Relaxed structures from a DFT study of Sb on Si's site at the perfect 60° dislocation in Si (Fd-3m)

They can include metastable forms and reference structures, such as a clean host or a free molecule. Learned potentials proposed many of the starting structures, and made any amorphous part.

The defect in the dipole's cell (SbSi575, charge -1), relaxed in r2SCAN:
576
Lattice="18.2425 -18.9558 -1.0481 21.6862 18.9558 0.6063 0 0 15.3992" pbc="T T T"
Si 23.839 -0.402 -0.16
Si 17.618 -2.763 -0.059
Si 25.973 0.477 -0.117
Si 19.839 -16.2 0.009
Si 22.118 -15.396 0.022
Si 15.469 -3.6 0.007
Si 22.097 -3.56 -0.027
Si 24.306 -2.744 -0.003
Si 15.489 -15.439 0.062
Si 15.646 -13.087 0.132
Si 22.282 -13.03 0.072
Si 17.851 -12.253 0.087
Si 24.552 -12.266 0.113
Si 17.893 -9.893 0.106
Si 24.595 -9.874 0.111
Si 20.103 -9.086 0.083
Si 13.496 -6.837 0.144
Si 20.045 -6.723 0.053
Si 26.836 -6.651 0.128
Si 15.637 -5.953 0.087
Si 22.256 -5.925 0.053
Si 11.29 -3.181 0.141
Si 13.542 -9.156 0.172
Si 26.849 -9.074 0.172
Si 29.086 -5.76 0.194
Si 29.071 -3.308 0.154
Si 11.343 -9.889 0.338
Si 10.884 -0.932 0.329
Si 31.508 -2.636 0.373
Si 9.122 -6.144 0.478
Si 38.815 -0.433 0.521
Si 32.15 -0.317 0.517
Si 34.466 0.401 0.518
Si 6.906 -6.784 0.599
Si 9.134 -3.857 0.586
Si 34.949 2.731 0.721
Si 4.976 -2.741 0.753
Si 30.833 3.83 0.9
Si 33.037 6.759 0.877
Si 5.428 -0.406 0.967
Si 7.702 0.315 1.035
Si 1.153 0.417 0.976
Si 30.822 6.118 1.003
Si 8.4 2.623 1.133
Si 28.597 9.865 1.133
Si 28.715 3.04 1.258
Si 10.838 3.293 1.342
Si 10.841 5.747 1.298
Si 26.461 6.776 1.291
Si 13.083 9.063 1.319
Si 26.407 9.105 1.282
Si 24.293 13.068 1.344
Si 17.673 5.911 1.433
Si 24.301 5.934 1.387
Si 13.091 6.637 1.361
Si 19.885 6.708 1.428
Si 19.832 9.07 1.399
Si 15.338 9.862 1.377
Si 22.043 9.876 1.372
Si 22.087 12.235 1.394
Si 15.384 12.255 1.379
Si 17.657 13.016 1.416
Si 24.444 15.421 1.416
Si 15.617 2.725 1.496
Si 22.307 2.744 1.535
Si 17.826 3.546 1.514
Si 24.457 3.584 1.475
Si 17.828 15.382 1.47
Si 20.11 16.185 1.478
Si 29.143 0.81 1.551
Si 13.966 -0.459 1.676
Si 20.525 -0.416 1.73
Si 16.104 0.387 1.665
Si 22.701 0.4 1.738
Si 27.194 -0.334 1.815
Si 18.77 -15.399 1.943
Si 18.747 -3.569 1.883
Si 14.368 -2.81 1.927
Si 20.93 -2.762 1.875
Si 16.535 -16.244 1.965
Si 18.94 -13.04 2.001
Si 21.175 -12.236 1.997
Si 21.222 -9.87 2.007
Si 16.799 -9.099 2.037
Si 23.458 -9.081 2.026
Si 16.735 -6.746 2.012
Si 23.414 -6.703 1.991
Si 18.918 -5.929 1.97
Si 25.648 -5.892 2.032
Si 12.356 -3.91 2.046
Si 25.53 -3.512 1.956
Si 27.773 -2.644 2.029
Si 14.593 -12.264 2.068
Si 14.617 -9.927 2.095
Si 27.974 -9.919 2.116
Si 30.224 -6.618 2.144
Si 12.431 -6.192 2.121
Si 10.238 -9.168 2.301
Si 32.513 -5.881 2.253
Si 32.635 -3.496 2.294
Si 10.225 -6.866 2.363
Si 34.981 -2.763 2.352
Si 35.499 -0.433 2.431
Si 5.857 -5.961 2.546
Si 8.114 -2.95 2.546
Si 37.771 0.378 2.451
Si 31.27 0.695 2.456
Si 5.926 -3.632 2.645
Si 33.995 3.615 2.68
Si 10.837 -0.9 2.773
Si 31.792 2.954 2.785
Si 34.074 5.945 2.776
Si 2.194 -0.396 2.899
Si 4.476 0.413 2.937
Si 8.559 -0.667 2.956
Si 4.962 2.748 2.994
Si 29.723 6.823 2.97
Si 29.697 9.127 3.029
Si 7.302 3.471 3.06
Si 7.424 5.861 3.095
Si 27.565 6.011 3.203
Si 9.71 6.603 3.2
Si 11.96 9.905 3.226
Si 25.314 9.918 3.202
Si 25.34 12.251 3.246
Si 12.143 2.625 3.322
Si 27.679 3.675 3.284
Si 14.281 5.878 3.307
Si 16.515 6.691 3.344
Si 23.193 6.727 3.31
Si 16.476 9.07 3.311
Si 23.135 9.08 3.287
Si 18.714 9.857 3.324
Si 18.765 12.224 3.337
Si 21.003 13.027 3.329
Si 25.575 2.783 3.403
Si 14.389 3.495 3.383
Si 21.173 3.556 3.44
Si 21.008 5.915 3.356
Si 21.18 15.386 3.391
Si 23.419 16.227 3.368
Si 12.678 0.305 3.501
Si 18.989 2.748 3.46
Si 17.213 -0.424 3.633
Si 19.376 0.401 3.626
Si 23.9 -0.399 3.692
Si 26.066 0.469 3.712
Si 22.1 -3.557 3.821
Si 17.627 -2.767 3.798
Si 24.314 -2.744 3.849
Si 19.837 -16.198 3.858
Si 15.497 -15.437 3.906
Si 22.113 -15.388 3.87
Si 22.282 -13.024 3.92
Si 17.854 -12.253 3.936
Si 20.104 -9.084 3.931
Si 20.047 -6.72 3.899
Si 15.637 -5.957 3.942
Si 22.259 -5.923 3.902
Si 15.481 -3.603 3.853
Si 11.212 -3 3.854
Si 15.647 -13.082 3.973
Si 24.551 -12.261 3.96
Si 17.894 -9.892 3.955
Si 24.596 -9.87 3.96
Si 26.85 -9.072 4.021
Si 13.509 -6.874 4.048
Si 26.839 -6.649 3.98
Si 29.091 -5.763 4.046
Si 29.086 -3.315 4.008
Si 13.547 -9.184 4.052
Si 11.341 -9.906 4.195
Si 31.524 -2.653 4.219
Si 9.13 -6.097 4.315
Si 32.169 -0.341 4.325
Si 6.915 -6.755 4.439
Si 9.126 -3.797 4.41
Si 38.81 -0.436 4.364
Si 34.476 0.397 4.363
Si 5.002 -2.742 4.618
Si 34.96 2.73 4.571
Si 33.026 6.741 4.736
Si 1.133 0.421 4.814
Si 30.815 3.791 4.776
Si 5.532 -0.418 4.857
Si 30.809 6.088 4.861
Si 7.875 0.294 4.973
Si 8.434 2.629 4.994
Si 28.599 9.891 4.975
Si 26.436 6.839 5.094
Si 26.397 9.154 5.105
Si 10.854 3.3 5.201
Si 10.847 5.751 5.153
Si 24.301 5.939 5.227
Si 13.095 6.638 5.213
Si 13.085 9.063 5.171
Si 19.831 9.07 5.248
Si 15.34 9.859 5.229
Si 22.043 9.877 5.219
Si 22.089 12.237 5.243
Si 15.386 12.25 5.232
Si 24.298 13.066 5.194
Si 15.603 2.726 5.341
Si 28.727 2.961 5.268
Si 24.457 3.584 5.315
Si 17.668 5.909 5.282
Si 19.881 6.706 5.276
Si 17.658 13.013 5.265
Si 17.828 15.377 5.317
Si 24.461 15.421 5.273
Si 20.106 16.183 5.324
Si 22.305 2.753 5.374
Si 17.818 3.542 5.361
Si 13.83 -0.503 5.496
Si 15.994 0.377 5.495
Si 20.539 -0.414 5.563
Si 22.702 0.409 5.558
Si 18.754 -3.571 5.736
Si 20.936 -2.76 5.724
Si 27.245 -0.323 5.694
Si 16.537 -16.239 5.816
Si 18.773 -15.401 5.796
Si 21.177 -12.236 5.849
Si 23.416 -6.702 5.841
Si 18.927 -5.929 5.821
Si 12.283 -3.739 5.809
Si 25.537 -3.507 5.807
Si 14.369 -2.811 5.763
Si 18.941 -13.041 5.853
Si 14.607 -12.279 5.922
Si 21.222 -9.869 5.858
Si 16.805 -9.097 5.887
Si 23.459 -9.081 5.877
Si 16.744 -6.742 5.863
Si 12.383 -6.064 5.937
Si 25.65 -5.888 5.884
Si 27.785 -2.639 5.878
Si 14.634 -9.953 5.954
Si 27.976 -9.913 5.967
Si 30.228 -6.613 5.999
Si 10.241 -9.144 6.142
Si 32.517 -5.879 6.106
Si 10.216 -6.841 6.203
Si 32.647 -3.493 6.15
Si 34.991 -2.764 6.202
Si 35.514 -0.435 6.278
Si 37.786 0.379 6.3
Si 31.39 0.651 6.279
Si 5.873 -5.952 6.401
Si 8.176 -2.947 6.419
Si 29.1 0.881 6.399
Si 5.97 -3.621 6.509
Si 34.023 3.619 6.536
Si 31.834 2.94 6.635
Si 34.086 5.946 6.629
Si 2.173 -0.396 6.723
Si 4.434 0.424 6.743
Si 4.96 2.752 6.834
Si 29.712 6.854 6.808
Si 8.762 -0.722 6.914
Si 7.302 3.486 6.9
Si 7.423 5.872 6.94
Si 29.7 9.154 6.87
Si 27.507 6.169 7.027
Si 9.71 6.61 7.049
Si 27.58 3.884 7.068
Si 23.138 9.084 7.135
Si 11.962 9.909 7.078
Si 25.317 9.924 7.054
Si 25.351 12.258 7.098
Si 12.148 2.595 7.182
Si 25.563 2.795 7.245
Si 14.387 3.485 7.238
Si 14.279 5.871 7.161
Si 21.008 5.917 7.203
Si 16.513 6.687 7.196
Si 23.194 6.73 7.154
Si 16.475 9.067 7.163
Si 18.713 9.854 7.174
Si 18.763 12.22 7.188
Si 21 13.024 7.178
Si 21.173 15.382 7.237
Si 23.407 16.223 7.21
Si 18.987 2.749 7.304
Si 21.171 3.558 7.284
Si 17.199 -0.42 7.442
Si 12.745 0.28 7.427
Si 19.369 0.4 7.447
Si 23.823 -0.397 7.521
Si 25.967 0.449 7.521
Si 17.616 -2.761 7.639
Si 19.845 -16.201 7.709
Si 22.122 -15.395 7.722
Si 15.468 -3.598 7.706
Si 22.102 -3.556 7.671
Si 24.311 -2.734 7.694
Si 15.508 -15.436 7.766
Si 15.653 -13.085 7.832
Si 22.285 -13.028 7.771
Si 17.857 -12.25 7.787
Si 24.555 -12.263 7.813
Si 17.896 -9.891 7.805
Si 24.599 -9.87 7.811
Si 20.105 -9.083 7.782
Si 13.496 -6.833 7.843
Si 20.048 -6.72 7.752
Si 26.844 -6.642 7.831
Si 15.637 -5.951 7.786
Si 22.259 -5.921 7.753
Si 11.291 -3.177 7.841
Si 13.544 -9.151 7.872
Si 26.852 -9.068 7.872
Si 29.095 -5.749 7.899
Si 29.099 -3.294 7.861
Si 11.345 -9.88 8.038
Si 10.884 -0.929 8.03
Si 31.545 -2.626 8.069
Si 9.122 -6.137 8.177
Si 38.832 -0.436 8.216
Si 32.254 -0.321 8.194
Si 34.533 0.392 8.229
Si 6.906 -6.775 8.297
Si 9.135 -3.852 8.285
Si 34.976 2.727 8.428
Si 4.976 -2.742 8.453
Si 30.816 3.849 8.585
Si 33.036 6.77 8.575
Si 5.425 -0.407 8.667
Si 7.7 0.314 8.735
Si 1.165 0.413 8.673
Si 30.819 6.135 8.692
Si 8.399 2.622 8.833
Si 28.592 9.877 8.829
Si 29.069 0.911 8.853
Si 28.655 3.167 8.964
Si 10.838 3.292 9.042
Si 10.841 5.746 8.998
Si 26.414 6.861 8.975
Si 13.084 9.064 9.022
Si 26.383 9.168 8.975
Si 24.294 13.064 9.043
Si 17.674 5.913 9.132
Si 24.288 5.94 9.08
Si 13.091 6.638 9.063
Si 19.886 6.709 9.126
Si 19.833 9.071 9.099
Si 15.34 9.86 9.081
Si 22.045 9.877 9.07
Si 22.087 12.236 9.093
Si 15.387 12.253 9.087
Si 17.66 13.013 9.118
Si 24.444 15.418 9.116
Si 15.618 2.726 9.195
Si 22.291 2.753 9.224
Si 17.826 3.548 9.212
Si 24.442 3.584 9.157
Si 17.835 15.377 9.171
Si 20.115 16.184 9.178
Si 13.968 -0.456 9.376
Si 20.501 -0.417 9.414
Si 16.106 0.389 9.365
Si 22.664 0.408 9.407
Si 27.19 -0.276 9.481
Si 18.779 -15.397 9.645
Si 18.745 -3.57 9.58
Si 14.369 -2.807 9.627
Si 20.927 -2.761 9.569
Si 16.549 -16.242 9.669
Si 18.945 -13.038 9.701
Si 21.179 -12.232 9.697
Si 21.225 -9.866 9.707
Si 16.799 -9.099 9.735
Si 23.462 -9.074 9.725
Si 16.734 -6.746 9.711
Si 23.421 -6.694 9.689
Si 18.917 -5.929 9.668
Si 25.654 -5.874 9.731
Si 12.357 -3.905 9.745
Si 25.544 -3.488 9.653
Si 27.786 -2.592 9.72
Si 14.591 -12.265 9.764
Si 14.616 -9.928 9.792
Si 27.976 -9.916 9.816
Si 12.433 -6.187 9.82
Si 30.225 -6.607 9.851
Si 10.239 -9.157 9.999
Si 32.515 -5.872 9.958
Si 32.642 -3.483 10.004
Si 31.193 0.697 10.028
Si 10.226 -6.857 10.062
Si 34.991 -2.763 10.054
Si 35.55 -0.442 10.135
Si 5.857 -5.961 10.249
Si 8.114 -2.949 10.247
Si 37.804 0.376 10.152
Si 5.925 -3.632 10.347
Si 33.982 3.607 10.368
Si 10.837 -0.898 10.475
Si 31.774 2.94 10.45
Si 34.071 5.94 10.468
Si 2.194 -0.399 10.603
Si 4.475 0.412 10.639
Si 8.559 -0.666 10.656
Si 4.962 2.747 10.695
Si 29.718 6.842 10.66
Si 29.698 9.143 10.725
Si 7.303 3.471 10.761
Si 7.425 5.862 10.794
Si 27.585 3.835 10.91
Si 27.52 6.133 10.875
Si 9.71 6.604 10.9
Si 11.96 9.912 10.929
Si 25.309 9.927 10.921
Si 12.145 2.625 11.022
Si 14.283 5.877 11.008
Si 16.517 6.69 11.046
Si 23.19 6.729 11.01
Si 16.478 9.07 11.014
Si 23.133 9.083 10.989
Si 18.717 9.856 11.026
Si 18.766 12.223 11.04
Si 25.338 12.257 10.957
Si 21.005 13.025 11.031
Si 25.545 2.803 11.097
Si 14.392 3.494 11.084
Si 21.17 3.558 11.14
Si 21.006 5.917 11.059
Si 21.181 15.385 11.094
Si 23.421 16.221 11.071
Si 12.68 0.305 11.203
Si 18.987 2.748 11.159
Si 17.217 -0.422 11.334
Si 23.832 -0.399 11.35
Si 19.381 0.402 11.327
Si 25.974 0.466 11.359
Si 22.095 -3.558 11.517
Si 17.629 -2.765 11.497
Si 24.305 -2.738 11.538
Si 19.839 -16.197 11.561
Si 15.496 -15.431 11.601
Si 22.114 -15.388 11.571
Si 22.282 -13.024 11.62
Si 17.855 -12.251 11.634
Si 20.103 -9.084 11.63
Si 20.045 -6.721 11.598
Si 15.64 -5.954 11.641
Si 22.256 -5.924 11.599
Si 15.483 -3.6 11.552
Si 11.212 -3 11.555
Si 15.648 -13.079 11.67
Si 24.552 -12.259 11.659
Si 17.893 -9.892 11.653
Si 24.597 -9.867 11.659
Si 26.851 -9.067 11.719
Si 13.512 -6.869 11.747
Si 26.841 -6.642 11.677
Si 29.087 -5.739 11.748
Si 29.081 -3.276 11.706
Si 13.552 -9.178 11.75
Si 11.346 -9.894 11.89
Si 31.524 -2.605 11.915
Si 9.131 -6.097 12.017
Si 32.186 -0.275 11.971
Si 34.497 0.405 12.035
Si 6.916 -6.757 12.142
Si 9.126 -3.797 12.111
Si 38.813 -0.437 12.077
Si 5.002 -2.743 12.32
Si 34.96 2.734 12.26
Si 30.828 3.831 12.435
Si 33.037 6.757 12.426
Si 1.134 0.422 12.521
Si 30.821 6.119 12.548
Si 5.531 -0.419 12.559
Sb 29.167 0.636 12.621
Si 7.873 0.293 12.674
Si 8.434 2.629 12.694
Si 28.6 9.889 12.68
Si 28.684 3.117 12.787
Si 26.436 6.838 12.828
Si 26.398 9.154 12.827
Si 10.854 3.3 12.901
Si 10.847 5.751 12.852
Si 24.296 5.946 12.933
Si 13.095 6.639 12.913
Si 13.086 9.064 12.871
Si 15.339 9.862 12.931
Si 22.045 9.876 12.924
Si 22.09 12.236 12.947
Si 15.385 12.255 12.936
Si 24.299 13.063 12.907
Si 15.606 2.725 13.043
Si 24.443 3.592 13.015
Si 17.67 5.907 12.984
Si 19.884 6.704 12.981
Si 19.832 9.069 12.952
Si 17.657 13.014 12.968
Si 17.828 15.377 13.023
Si 24.461 15.419 12.981
Si 20.106 16.183 13.028
Si 22.297 2.752 13.078
Si 17.822 3.539 13.065
Si 13.834 -0.504 13.197
Si 16 0.376 13.199
Si 20.545 -0.412 13.27
Si 22.71 0.41 13.264
Si 18.754 -3.571 13.436
Si 20.936 -2.761 13.424
Si 27.015 -0.369 13.39
Si 16.527 -16.239 13.515
Si 18.766 -15.402 13.495
Si 21.173 -12.239 13.548
Si 23.406 -6.711 13.539
Si 18.927 -5.93 13.52
Si 12.283 -3.742 13.509
Si 25.512 -3.527 13.502
Si 14.37 -2.813 13.464
Si 18.936 -13.043 13.552
Si 14.603 -12.28 13.619
Si 21.217 -9.873 13.557
Si 16.804 -9.098 13.586
Si 23.453 -9.087 13.575
Si 16.744 -6.743 13.562
Si 12.382 -6.068 13.637
Si 25.637 -5.903 13.58
Si 27.74 -2.645 13.578
Si 14.632 -9.954 13.652
Si 27.975 -9.912 13.664
Si 30.225 -6.608 13.693
Si 10.24 -9.152 13.842
Si 32.511 -5.863 13.803
Si 32.633 -3.47 13.846
Si 10.215 -6.848 13.903
Si 34.981 -2.756 13.903
Si 35.486 -0.426 13.978
Si 37.766 0.38 14.005
Si 31.354 0.692 13.977
Si 5.874 -5.955 14.104
Si 8.176 -2.949 14.12
Si 5.97 -3.624 14.211
Si 34.001 3.616 14.219
Si 31.797 2.961 14.318
Si 34.081 5.944 14.321
Si 2.171 -0.394 14.429
Si 4.434 0.425 14.446
Si 4.96 2.753 14.536
Si 29.721 6.836 14.511
Si 8.762 -0.724 14.614
Si 7.302 3.486 14.6
Si 7.423 5.872 14.639
Si 29.698 9.14 14.573
Si 27.541 6.074 14.723
Si 9.709 6.611 14.747
Si 27.617 3.76 14.762
Si 23.14 9.083 14.841
Si 11.961 9.912 14.775
Si 25.325 9.908 14.778
Si 25.355 12.247 14.811
Si 12.148 2.594 14.881
Si 25.547 2.799 14.949
Si 14.388 3.484 14.938
Si 14.279 5.87 14.86
Si 21.013 5.913 14.91
Si 16.513 6.686 14.896
Si 23.198 6.729 14.864
Si 16.475 9.066 14.862
Si 18.712 9.854 14.875
Si 18.762 12.221 14.889
Si 20.999 13.024 14.88
Si 21.172 15.383 14.94
Si 23.405 16.227 14.912
Si 18.991 2.747 15.01
Si 21.177 3.553 14.995
Si 17.208 -0.421 15.148
Si 12.745 0.278 15.126
Si 19.383 0.399 15.158
